Relaxed surfaces of SrMg6Zn3 (C2/m)

Miller indices refer to the conventional cell with roughly a = 11.3 Å, b = 9.8 Å, c = 26.9 Å, beta = 93.2°. A slab's termination, or an adsorbate's site, needn't be the most stable one. Unless it was free, the lattice is the bulk crystal's, which may come from another functional.

A (11-6) slab (126 Mg, 21 Sr and 63 Zn atoms), relaxed in r2SCAN+rVV10 with the first 94 atoms held:
210
Lattice="7.4514 0 0 1.6837 51.4642 0 0 0 29.1167" pbc="T T F"
Mg 2.975 22.947 11.913
Sr 1.818 42.061 11.918
Zn 4.408 39.388 11.969
Zn 6.535 44.683 12.185
Mg 6.596 9.464 12.357
Mg 5.605 18.86 12.386
Sr 3.756 47.374 12.414
Zn 8.655 50.015 12.354
Mg 2.12 10.975 12.545
Mg 7.182 33.984 12.487
Mg 7.413 47.444 12.464
Zn 0.49 1.164 12.635
Mg 2.868 20.001 12.643
Zn 7.853 24.084 12.614
Mg 5.386 28.155 12.589
Mg 1.055 14.182 12.733
Mg 6.152 37.14 12.727
Mg 2.649 29.307 12.841
Mg 1.731 38.79 12.913
Zn 1.436 3.76 13.052
Zn 2.664 6.267 13.115
Sr 6.39 6.267 13.115
Zn 3.892 8.775 13.177
Mg 5.281 25.209 13.316
Mg 4.363 34.692 13.389
Mg 8.312 26.859 13.503
Mg 5.958 49.817 13.496
Zn 4.839 11.37 13.594
Mg 1.627 35.844 13.641
Zn 6.611 39.915 13.616
Mg 4.144 43.998 13.587
Mg 3.209 1.56 13.685
Mg 7.282 30.015 13.743
Sr 3.256 16.625 13.816
Mg 7.051 16.555 13.766
Mg 8.859 45.139 13.844
Mg 6.184 3.071 13.873
Zn 5.809 13.984 13.876
Zn 7.929 19.316 14.045
Sr 5.195 21.938 14.312
Zn 2.605 24.611 14.261
Mg 4.037 41.051 14.317
Mg 1.396 22.04 14.358
Mg 3.13 50.552 14.392
Mg 1.181 8.466 14.479
Mg 7.076 42.692 14.505
Mg 6.156 0.199 14.642
Zn 3.702 4.314 14.59
Mg 7.583 11.714 14.62
Zn 3.593 27.215 14.556
Mg 3.065 13.309 14.743
Mg 6.039 45.857 14.74
Mg 5.792 32.389 14.753
Sr 1.99 32.49 14.816
Zn 4.588 29.819 14.852
Zn 5.859 9.401 15.059
Zn 6.701 35.133 15.059
Sr 3.961 37.776 15.302
Zn 1.364 40.447 15.266
Mg 1.202 5.493 15.375
Mg 7.363 24.41 15.378
Mg 7.611 37.877 15.364
Mg 4.135 7.088 15.498
Zn 0.565 14.488 15.528
Mg 5.562 18.603 15.476
Mg 3.087 10.336 15.639
Mg 6.327 27.574 15.613
Zn 2.358 43.052 15.562
Mg 2.821 19.714 15.726
Mg 1.914 29.215 15.801
Mg 4.555 48.226 15.76
Sr 8.208 48.328 15.806
Zn 3.347 45.656 15.857
Zn 5.474 50.95 16.073
Zn 5.909 4.818 16.242
Mg 5.535 15.731 16.245
Sr 1.011 2.177 16.302
Mg 4.543 25.128 16.274
Mg 4.668 2.248 16.352
Mg 1.058 17.242 16.433
Mg 6.12 40.252 16.375
Zn 6.88 7.432 16.523
Mg 1.807 26.269 16.531
Zn 6.791 30.351 16.502
Mg 4.324 34.422 16.477
Mg 7.445 20.449 16.621
Mg 5.091 43.407 16.615
Mg 1.588 35.574 16.729
Mg 8.121 45.057 16.801
Zn 0.375 10.027 16.94
Zn 1.603 12.535 17.003
Sr 5.329 12.535 17.003
Zn 2.831 15.042 17.066
Mg 4.22 31.477 17.204
Mg 0.235 6.116 7.787
Zn 2.719 2.024 8.134
Mg 5.029 7.407 8.092
Mg 0.289 3.326 8.472
Mg 3.315 4.74 8.559
Mg 2.163 7.95 8.803
Mg 6.567 21.762 8.804
Sr 7.397 0.025 9.026
Mg 3.884 23.233 9.087
Zn 3.763 0.1 9.347
Zn 4.969 2.5 9.342
Mg 6.013 18.971 9.45
Zn 4.293 49.11 9.513
Mg 2.184 20.516 9.626
Zn 5.917 5.181 9.769
Mg 0.614 10.348 9.806
Sr 4.265 10.544 9.847
Mg 0.98 23.717 9.789
Mg 5.223 37.658 9.755
Mg 6.135 46.954 9.794
Zn 7.701 33.657 9.939
Mg 2.515 38.985 10.025
Mg 1.601 48.278 9.994
Zn 6.935 7.757 10.076
Mg 2.38 15.577 10.321
Zn 1.653 12.835 10.362
Sr 6.091 15.564 10.373
Mg 5.093 34.821 10.405
Mg 8.215 36.357 10.509
Mg 4.302 44.508 10.504
Zn 3.653 18.044 10.632
Mg 2.15 2.255 10.738
Mg 1.278 5.451 10.713
Mg 8.755 45.321 10.669
Zn 6.564 49.615 10.656
Zn 4.737 21.077 10.833
Mg 6.807 26.162 10.811
Sr 3.007 26.36 10.839
Mg 7.126 39.509 10.833
Mg 4.126 7.142 10.881
Zn 5.782 23.541 11.045
Zn 6.899 3.185 11.157
Mg 1.184 31.427 11.23
Sr 5.008 31.43 11.237
Mg 0.945 18.085 11.317
Zn 7.834 28.711 11.348
Zn 2.42 34.054 11.377
Mg 5.266 0.846 11.645
Zn 1.628 8.236 11.635
Mg 6.65 12.313 11.613
Mg 3.91 50.807 11.553
Mg 4.139 4.093 11.741
Mg 7.514 21.252 11.702
Zn 3.426 36.799 11.714
Mg 5.581 41.976 11.793
Mg 3.88 13.424 11.887
Zn 3.785 17.571 17.344
Mg 3.288 40.938 17.252
Mg 3.261 4.633 17.378
Mg 7.122 33.171 17.431
Zn 4.735 20.421 17.539
Mg 6.22 36.391 17.526
Mg 7.984 42.132 17.51
Zn 5.49 46.158 17.535
Mg 3.097 50.307 17.492
Mg 2.146 7.883 17.571
Mg 5.147 9.286 17.739
Sr 2.301 22.955 17.749
Mg 7.775 51.396 17.664
Mg 6.032 22.936 17.769
Zn 6.804 25.715 17.763
Zn 1.421 30.903 18.059
Mg 0.418 5.411 18.238
Mg 2.949 47.234 18.164
Sr 4.181 28.06 18.288
Mg 7.833 28.265 18.314
Zn 2.668 10.605 18.433
Mg 7.507 14.786 18.437
Zn 2.461 33.423 18.371
Mg 5.863 49.016 18.411
Mg 5.115 6.482 18.541
Mg 6.353 17.923 18.511
Mg 2.159 19.474 18.614
Zn 3.514 36.233 18.708
Mg 3.344 0.713 18.834
Zn 4.727 15.481 18.834
Zn 5.551 41.576 18.769
Mg 4.745 38.853 18.883
Sr 8.376 38.85 18.885
Zn 7.565 46.72 19.039
Zn 8.639 49.136 19.217
Mg 6.22 30.696 19.319
Sr 2.939 43.847 19.3
Mg 6.574 44.101 19.327
Zn 0.631 0.814 19.43
Mg 7.691 11.76 19.431
Mg 2.756 13.537 19.445
Mg 2.19 16.608 19.41
Mg 5.077 33.9 19.617
Sr 5.658 3.229 19.721
Zn 2.652 6.023 19.729
Mg 8.271 35.441 19.669
Mg 1.92 3.256 19.771
Zn 5.069 10.893 19.974
Zn 5.454 13.38 19.982
Mg 3.332 31.198 20.027
Zn 5.687 36.579 20.105
Sr 7.531 8.403 20.293
Mg 3.718 8.492 20.327
Mg 8.113 32.608 20.344
Mg 4.921 46.55 20.354
Mg 3.691 49.706 20.471
Mg 7.507 51.281 20.621
Mg 2.004 46.999 21.004
Mg 2.679 11.134 21.224
Mg 6.799 48.512 21.286

A (20-3) slab (126 Mg, 21 Sr and 63 Zn atoms), relaxed in r2SCAN+rVV10 with the first 70 atoms held:
210
Lattice="9.7586 0 0 4.8793 31.5481 0 0 0 28.5884" pbc="T T F"
Mg 4.879 8.469 12.543
Mg 4.879 3.188 12.576
Mg 9.759 17.223 12.564
Mg 4.879 25.944 12.573
Zn 9.759 8.526 13.272
Mg 2.46 12.718 13.279
Mg 7.299 12.718 13.279
Mg 7.359 21.456 13.292
Mg 12.158 21.456 13.292
Mg 7.283 30.178 13.306
Mg 12.234 30.178 13.306
Zn 9.759 3.131 13.371
Zn 4.879 17.224 13.375
Zn 9.759 25.948 13.39
Zn 4.879 0.11 13.508
Zn 2.427 4.527 13.493
Zn 7.332 4.527 13.493
Zn 2.44 7.185 13.499
Zn 7.319 7.185 13.499
Zn 2.453 9.843 13.506
Zn 7.306 9.843 13.506
Zn 9.759 14.261 13.491
Zn 7.317 18.599 13.493
Zn 12.2 18.599 13.493
Zn 4.879 22.959 13.499
Zn 7.317 27.32 13.506
Zn 12.2 27.32 13.506
Zn 4.879 11.24 13.628
Zn 9.759 19.971 13.609
Zn 4.879 28.695 13.624
Mg 2.419 1.653 13.72
Mg 7.339 1.653 13.72
Zn 4.879 5.845 13.727
Mg 2.476 15.741 13.693
Mg 7.283 15.741 13.693
Mg 7.359 24.462 13.706
Mg 12.158 24.462 13.706
Mg 9.759 11.183 14.423
Mg 4.879 19.975 14.426
Mg 9.759 28.696 14.435
Mg 9.759 5.901 14.456
Sr 9.759 0.145 15.83
Sr 4.879 14.206 15.797
Sr 9.759 22.963 15.831
Mg 1.437 3.391 15.917
Mg 8.321 3.391 15.917
Mg 2.994 5.925 15.939
Mg 6.765 5.925 15.939
Mg 1.455 8.622 15.921
Sr 4.879 8.622 15.921
Mg 8.303 8.622 15.921
Mg 2.994 11.32 15.903
Mg 6.765 11.32 15.903
Mg 8.321 13.853 15.925
Mg 11.196 13.853 15.925
Mg 3.432 17.495 15.899
Mg 6.326 17.495 15.899
Mg 7.998 20.031 15.914
Mg 11.519 20.031 15.914
Mg 6.327 22.565 15.931
Mg 13.19 22.565 15.931
Mg 8.311 26.228 15.911
Mg 11.207 26.228 15.911
Mg 6.64 28.762 15.928
Mg 12.877 28.762 15.928
Mg 8.311 31.298 15.943
Mg 11.206 31.298 15.943
Sr 4.879 3.039 16.045
Sr 9.759 17.1 16.012
Sr 4.879 25.83 16.011
Mg 9.759 0.472 7.83
Mg 9.759 5.706 7.835
Mg 4.879 14.449 7.798
Mg 9.759 23.177 7.816
Mg 2.283 9.804 8.308
Mg 7.475 9.804 8.308
Mg 7.144 18.548 8.322
Mg 12.373 18.548 8.322
Mg 7.477 27.295 8.332
Mg 12.04 27.295 8.332
Zn 4.879 5.781 8.642
Zn 4.879 11.486 8.624
Mg 2.376 12.907 8.608
Mg 7.382 12.907 8.608
Zn 9.759 20.21 8.637
Mg 7.254 21.637 8.63
Mg 12.263 21.637 8.63
Mg 7.36 30.409 8.626
Mg 12.157 30.409 8.626
Zn 2.381 1.736 8.731
Zn 7.378 1.736 8.731
Zn 9.759 14.499 8.712
Zn 2.502 15.727 8.732
Zn 7.257 15.727 8.732
Zn 4.879 23.232 8.726
Zn 7.382 24.467 8.745
Zn 12.135 24.467 8.745
Zn 4.879 28.977 8.651
Zn 4.879 0.341 8.754
Zn 2.389 4.409 8.753
Zn 7.369 4.409 8.753
Zn 2.4 6.966 8.778
Zn 7.359 6.966 8.778
Zn 9.759 3.065 8.94
Zn 9.759 8.29 8.963
Zn 4.879 16.97 8.951
Zn 9.759 25.708 8.958
Mg 4.879 3.074 9.31
Mg 4.879 8.474 9.337
Mg 9.759 17.215 9.301
Mg 4.879 25.949 9.317
Sr 9.759 11.374 10.847
Sr 4.879 20.13 10.873
Sr 9.759 28.861 10.861
Mg 3.432 11.018 10.998
Mg 6.326 11.018 10.998
Mg 8.304 19.71 11.007
Mg 11.213 19.71 11.007
Mg 6.332 28.466 11.018
Mg 13.185 28.466 11.018
Mg 3.419 0.515 11.098
Mg 6.339 0.515 11.098
Mg 1.89 3.071 11.147
Mg 7.869 3.071 11.147
Mg 1.909 8.484 11.085
Mg 7.85 8.484 11.085
Mg 8.289 14.612 11.074
Mg 11.228 14.612 11.074
Mg 3.094 17.182 11.106
Mg 6.665 17.182 11.106
Mg 6.347 23.356 11.087
Mg 13.17 23.356 11.087
Mg 7.971 25.921 11.117
Mg 11.546 25.921 11.117
Sr 9.759 0.186 11.209
Mg 3.423 5.783 11.16
Mg 6.335 5.783 11.16
Sr 9.759 5.756 11.175
Sr 4.879 14.222 11.217
Sr 9.759 22.947 11.214
Mg 9.759 6.052 17.441
Mg 9.759 11.317 17.378
Mg 4.879 20.094 17.416
Mg 9.759 28.822 17.436
Zn 4.879 11.383 18.075
Mg 2.444 1.503 18.183
Mg 7.315 1.503 18.183
Zn 4.879 5.981 18.218
Mg 2.444 15.592 18.154
Mg 7.315 15.592 18.154
Zn 9.759 20.131 18.226
Mg 7.309 24.336 18.175
Mg 12.208 24.336 18.175
Zn 2.487 7.368 18.316
Zn 7.271 7.368 18.316
Zn 2.444 10.002 18.283
Zn 7.314 10.002 18.283
Zn 2.433 12.724 18.303
Zn 7.325 12.724 18.303
Zn 7.353 21.474 18.338
Zn 12.164 21.474 18.338
Zn 4.879 28.855 18.253
Zn 7.285 30.195 18.346
Zn 12.232 30.195 18.346
Zn 4.879 0.016 18.441
Zn 9.759 3.019 18.375
Zn 4.879 17.172 18.361
Zn 4.879 22.835 18.424
Zn 9.759 25.881 18.38
Zn 9.759 14.084 18.472
Mg 7.369 18.619 18.543
Mg 12.148 18.619 18.543
Mg 2.451 4.525 18.567
Mg 7.308 4.525 18.567
Zn 9.759 8.686 18.585
Mg 7.278 27.35 18.567
Mg 12.239 27.35 18.567
Mg 4.879 8.765 19.515
Mg 4.879 14.017 19.507
Mg 9.759 22.853 19.541
Mg 9.759 0.042 19.554
Mg 3.395 11.398 20.595
Mg 6.364 11.398 20.595
Mg 3.147 0.052 20.742
Mg 6.611 0.052 20.742
Sr 4.879 3.022 20.66
Mg 1.892 8.709 20.743
Mg 7.866 8.709 20.743
Sr 9.759 11.421 20.748
Mg 7.862 14.15 20.73
Mg 11.655 14.15 20.73
Sr 9.759 17.083 20.664
Mg 6.607 22.874 20.732
Mg 12.91 22.874 20.732
Sr 4.879 25.877 20.698
Mg 3.427 6.198 20.812
Mg 6.332 6.198 20.812
Mg 3.414 16.756 20.824
Mg 6.345 16.756 20.824
Mg 8.291 20.337 20.811
Mg 11.226 20.337 20.811
Mg 6.348 29.091 20.831
Mg 13.169 29.091 20.831
Mg 1.477 2.657 20.862
Mg 8.282 2.657 20.862
Sr 9.759 5.839 20.949
Sr 4.879 19.903 20.907
Mg 8.282 25.455 20.856
Mg 11.236 25.455 20.856
Sr 9.759 28.615 20.936

A (001) slab (84 Mg, 14 Sr and 42 Zn atoms), relaxed in r2SCAN+rVV10:
140
Lattice="7.4514 0 0 2.1227 14.7508 0 0 0 42.5302" pbc="T T F"
Zn 5.443 11.165 8.234
Sr 2.914 8.978 8.69
Sr 1.823 1.587 8.779
Mg 3.285 12.668 8.849
Mg 5.592 1.469 8.88
Mg 2.215 5.328 8.893
Mg 6.606 8.796 8.85
Mg 7.988 11.475 9.238
Mg 6.134 13.681 9.185
Mg 6.95 4.104 9.277
Mg 5.024 6.259 9.303
Zn 7.711 6.704 10.39
Zn 8.822 14.085 10.378
Mg 3.994 3.465 10.728
Mg 4.95 10.743 10.875
Zn 4.49 0.647 11.421
Mg 7.094 2.002 11.438
Mg 2.975 6.773 11.437
Mg 8.16 9.366 11.422
Mg 4.06 14.088 11.422
Zn 1.295 4.366 11.457
Zn 5.581 8.004 11.481
Zn 2.312 11.756 11.45
Mg 5.988 5.167 12.14
Mg 7.008 12.551 12.09
Zn 2.276 1.967 12.583
Zn 3.297 9.321 12.698
Mg 4.968 2.383 13.597
Mg 3.078 4.58 13.601
Mg 6.019 9.753 13.64
Mg 4.104 11.948 13.638
Mg 7.785 3.474 14.008
Sr 8.206 7.105 14.036
Mg 4.555 7.187 14.024
Mg 8.803 10.861 14.009
Sr 9.245 14.471 14.002
Mg 5.604 14.57 13.993
Zn 5.445 4.709 15.188
Zn 6.486 12.087 15.213
Mg 6.333 2.234 16.391
Sr 2.682 2.321 16.377
Mg 3.118 5.932 16.407
Mg 7.382 9.614 16.411
Sr 3.725 9.691 16.39
Mg 4.169 13.333 16.399
Mg 7.814 4.87 16.772
Mg 5.936 7.04 16.777
Mg 8.876 12.253 16.772
Mg 6.994 14.42 16.767
Zn 0.118 0.111 17.833
Zn 1.189 7.483 17.834
Mg 4.874 4.214 18.309
Mg 5.922 11.6 18.305
Mg 7.852 2.832 18.934
Mg 3.922 7.366 18.935
Mg 8.908 10.214 18.938
Mg 4.982 14.746 18.93
Zn 5.366 1.406 18.981
Zn 2.159 5.107 18.985
Zn 6.422 8.783 18.984
Zn 3.213 12.488 18.983
Mg 6.866 5.94 19.67
Mg 7.919 13.319 19.671
Zn 3.1 2.683 20.003
Zn 4.154 10.062 20.005
Sr 0.6 0.52 21.265
Zn 4.326 0.52 21.265
Mg 5.813 3.11 21.269
Zn 1.134 4.206 21.263
Mg 3.907 5.303 21.268
Sr 1.662 7.896 21.265
Zn 5.387 7.896 21.265
Mg 6.868 10.488 21.262
Zn 2.19 11.585 21.267
Mg 4.962 12.681 21.262
Zn 6.621 5.729 22.525
Zn 7.675 13.108 22.528
Mg 2.855 2.472 22.859
Mg 3.909 9.851 22.86
Zn 7.562 3.303 23.547
Zn 4.353 7.008 23.546
Zn 8.616 10.684 23.545
Zn 5.409 14.385 23.549
Mg 5.793 1.045 23.6
Mg 1.867 5.577 23.593
Mg 6.853 8.425 23.595
Mg 2.922 12.959 23.596
Mg 4.852 4.191 24.225
Mg 5.901 11.577 24.221
Zn 1.083 0.929 24.697
Zn 2.134 8.308 24.696
Mg 3.781 1.371 25.763
Mg 1.899 3.538 25.758
Mg 4.839 8.751 25.753
Mg 2.961 10.921 25.758
Mg 6.605 2.459 26.131
Sr 7.05 6.1 26.14
Mg 3.393 6.177 26.119
Mg 7.657 9.859 26.123
Mg 4.442 13.557 26.139
Sr 8.093 13.47 26.153
Zn 4.289 3.704 27.317
Zn 5.33 11.082 27.342
Mg 5.171 1.221 28.537
Sr 1.529 1.321 28.528
Mg 1.972 4.93 28.521
Mg 6.22 8.605 28.506
Sr 2.568 8.686 28.494
Mg 2.989 12.317 28.522
Mg 6.671 3.843 28.892
Mg 4.756 6.038 28.891
Mg 7.697 11.211 28.929
Mg 5.806 13.409 28.933
Zn 7.478 6.47 29.832
Zn 8.499 13.824 29.947
Mg 3.767 3.24 30.44
Mg 4.787 10.624 30.39
Zn 5.194 7.787 31.05
Zn 4.162 0.393 31.11
Mg 6.715 1.703 31.108
Zn 1.011 4.035 31.08
Mg 2.615 6.425 31.108
Mg 7.8 9.018 31.093
Zn 2.028 11.425 31.073
Mg 3.68 13.789 31.092
Mg 5.825 5.048 31.655
Mg 6.781 12.326 31.802
Zn 3.063 9.087 32.14
Zn 1.952 1.706 32.153
Mg 5.751 9.532 33.227
Mg 4.641 2.11 33.345
Mg 2.787 4.316 33.292
Mg 3.824 11.687 33.253
Mg 8.56 10.463 33.637
Mg 7.49 3.123 33.682
Mg 4.169 6.995 33.68
Mg 5.182 14.322 33.65
Sr 7.86 6.813 33.84
Sr 8.952 14.204 33.751
Zn 5.332 4.626 34.296

A (025) slab (126 Mg, 21 Sr and 63 Zn atoms), relaxed in r2SCAN+rVV10 with the first 83 atoms held:
210
Lattice="11.2634 0 0 -4.8373 36.4861 0 0 0 27.2315" pbc="T T F"
Mg 0.976 25.412 11.445
Mg 0.813 14.705 11.633
Mg 6.242 31.911 11.612
Mg 3.467 12.606 11.678
Zn 0.397 0.299 11.802
Mg 2.287 2.442 11.782
Zn -2.021 18.542 11.802
Zn 3.61 18.542 11.802
Mg 4.933 34.642 11.822
Mg 3.753 24.478 11.925
Mg 0.979 5.173 11.991
Mg 6.407 22.379 11.971
Mg 0.612 11.645 12.188
Mg 6.244 11.672 12.158
Zn 4.226 29.902 12.174
Zn 1.43 22.717 12.275
Sr -0.432 8.262 12.4
Zn 3.798 4.718 12.491
Zn 9.43 4.715 12.495
Mg 0.794 17.884 12.534
Mg 1.917 28.15 12.545
Mg -0.708 30.21 12.451
Sr 8.035 1.182 12.595
Mg 3.443 15.727 12.551
Zn -1.533 15.967 12.767
Mg 2.137 34.298 12.793
Mg -0.567 20.644 12.947
Mg -3.495 34.245 12.852
Mg 6.61 4.266 13
Mg 4.709 27.226 13
Mg -0.923 27.178 13.054
Mg 5.304 6.999 13.211
Zn 7.214 9.121 13.173
Mg 9.099 11.266 13.169
Sr -1.948 23.791 13.241
Zn 2.248 20.248 13.318
Zn 7.88 20.231 13.338
Mg -0.699 33.316 13.296
Mg 1.918 31.262 13.397
Mg 7.787 13.918 13.461
Zn 4.598 2.251 13.557
Sr 6.426 16.911 13.616
Zn -3.009 31.57 13.674
Mg -0.329 2.559 13.834
Mg 5.065 19.903 13.771
Mg 2.287 0.506 13.935
Zn -0.66 13.574 13.913
Zn 4.972 13.591 13.894
Sr 3.537 10.031 13.991
Mg 7.549 26.823 14.021
Mg 3.753 22.556 14.063
Zn 5.639 24.701 14.059
Mg 2.512 6.644 14.178
Mg 8.143 6.596 14.231
Mg 6.242 29.556 14.231
Mg 2.156 13.177 14.285
Mg 5.878 36.01 14.439
Mg 0.246 36.063 14.38
Zn 3.121 17.854 14.464
Sr 4.817 32.64 14.636
Mg -0.328 5.672 14.687
Mg 0.794 15.938 14.698
Mg -1.854 18.095 14.68
Zn -2.209 29.104 14.74
Zn 3.422 29.107 14.737
Mg 2.297 3.612 14.781
Sr 2.021 25.56 14.831
Zn 0.158 11.104 14.956
Mg 0.976 22.177 15.043
Zn 8.626 3.92 15.057
Mg 6.608 22.15 15.073
Mg 0.61 28.649 15.241
Mg 9.099 9.344 15.306
Mg 6.445 11.443 15.261
Zn -2.021 15.28 15.43
Zn 3.61 15.28 15.43
Mg -0.699 31.379 15.45
Zn 1.192 33.523 15.43
Mg 3.082 35.666 15.41
Mg 6.61 1.911 15.619
Mg 0.776 19.116 15.599
Mg -1.879 21.215 15.554
Mg 0.612 8.409 15.786
Mg 8.977 16.083 7.802
Zn 0.019 17.478 8.103
Mg 6.258 17.853 8.209
Mg 0.581 14.814 8.409
Mg 6.73 7.809 8.597
Sr 5.018 11.364 8.587
Mg 6.312 14.787 8.575
Zn -2.032 21.639 8.591
Mg -3.844 31.696 8.743
Sr 2.394 4.524 8.868
Mg -2.276 18.927 8.928
Mg 6.489 21.057 8.852
Zn 3.817 7.839 9.024
Zn -1.531 33.22 9.079
Mg 4.587 33.409 9.055
Mg 1.515 1.031 9.24
Mg 7.011 1.123 9.251
Mg 1.016 7.568 9.332
Zn 9.523 7.914 9.301
Mg -0.907 30.501 9.291
Mg -0.3 10.376 9.396
Mg 3.495 14.478 9.419
Zn 4.215 19.194 9.38
Mg 5.092 23.653 9.362
Mg 4.773 30.376 9.432
Mg 9.842 0.05 9.506
Sr 3.394 26.966 9.481
Zn 1.486 12.537 9.676
Mg 2.269 17.122 9.72
Sr 0.885 20.199 9.684
Mg -3.861 34.556 9.791
Zn 7.942 23.436 9.877
Zn 2.301 23.453 9.885
Mg 7.877 4.098 10.046
Zn 10.3 5.653 10.074
Mg -0.48 23.212 10.078
Zn 2.651 35.13 10.241
Sr 9.175 13.342 10.259
Mg -1.815 25.925 10.256
Mg 1.928 30.088 10.314
Mg 0.921 32.881 10.302
Mg 5.212 5.819 10.351
Zn -0.717 16.729 10.412
Zn 5.002 16.741 10.444
Mg 2.486 9.922 10.472
Mg 8.131 9.923 10.483
Zn -0.057 28.108 10.513
Mg 10.673 2.883 10.565
Mg 7.799 16.417 10.628
Mg 5.073 2.832 10.738
Sr -0.679 35.91 10.888
Zn -2.493 21.028 11.011
Mg 5.306 8.978 11.054
Mg 6.47 19.204 11.113
Mg 3.787 21.324 11.082
Sr -3.615 28.874 11.058
Mg 7.869 6.888 11.288
Zn -2.31 32.195 11.252
Zn 3.482 32.281 11.344
Zn 5.815 14.361 11.36
Mg 6.631 25.436 11.353
Zn 2.945 7.247 11.513
Zn -1.393 26.651 15.776
Zn 9.363 1.545 15.881
Mg 6.219 8.346 15.856
Zn 7.05 19.452 15.885
Zn 3.907 1.622 15.986
Mg 9.076 12.511 15.957
Mg 4.979 26.963 15.992
Mg 6.38 14.579 16.134
Sr 5.195 4.939 16.172
Mg 7.553 24.834 16.175
Sr -2.562 34.393 16.346
Zn 4.031 12.717 16.403
Mg -3.505 31.007 16.403
Mg 5.074 17.389 16.595
Mg 2.087 30.963 16.646
Zn 1.656 5.71 16.711
Mg -0.873 23.896 16.744
Mg 4.712 23.904 16.734
Zn 7.864 17.025 16.816
Zn 2.322 17.118 16.807
Mg -0.338 3.722 16.904
Mg 4.881 29.989 16.938
Mg 0.617 0.903 16.987
Mg 3.385 7.902 16.993
Sr 3.694 20.468 16.978
Mg -3.699 28.025 17.001
Zn 5.368 35.083 16.978
Mg 2.103 10.681 17.062
Zn 4.838 10.352 17.18
Zn 2.573 28.203 17.18
Zn -0.748 10.467 17.43
Mg 0.628 35.747 17.422
Sr 0.658 13.656 17.453
Mg -0.661 16.715 17.491
Zn 0.128 21.265 17.547
Sr 9.464 6.837 17.744
Mg 3.013 33.72 17.675
Mg 8.08 3.434 17.798
Mg -1.884 19.321 17.798
Mg 1.905 23.452 17.838
Mg 2.493 3.306 17.927
Mg 7.626 10.062 17.914
Zn 8.692 14.568 17.864
Mg 0.614 26.261 17.878
Zn 3.397 25.929 18.074
Mg 0.068 32.794 18.104
Mg 8.274 0.387 18.159
Zn 3.116 0.588 18.155
Mg 3.875 14.857 18.239
Zn -2.188 25.931 18.194
Mg 5.815 32.633 18.22
Mg 6.263 12.661 18.38
Sr -0.846 29.271 18.416
Mg 5.439 2.106 18.492
Zn 9.075 12.227 18.646
Sr 7.857 22.381 18.61
Mg 6.572 18.963 18.664
Mg 6.235 25.754 18.734
Mg 1.022 18.978 18.828
Zn 6.879 30.006 18.865
Mg 6.583 15.883 19.019
Zn 1.599 16.299 19.089
Mg 4.635 28.2 19.157
Mg -2.66 32.113 19.214
Mg 3.894 17.685 19.431
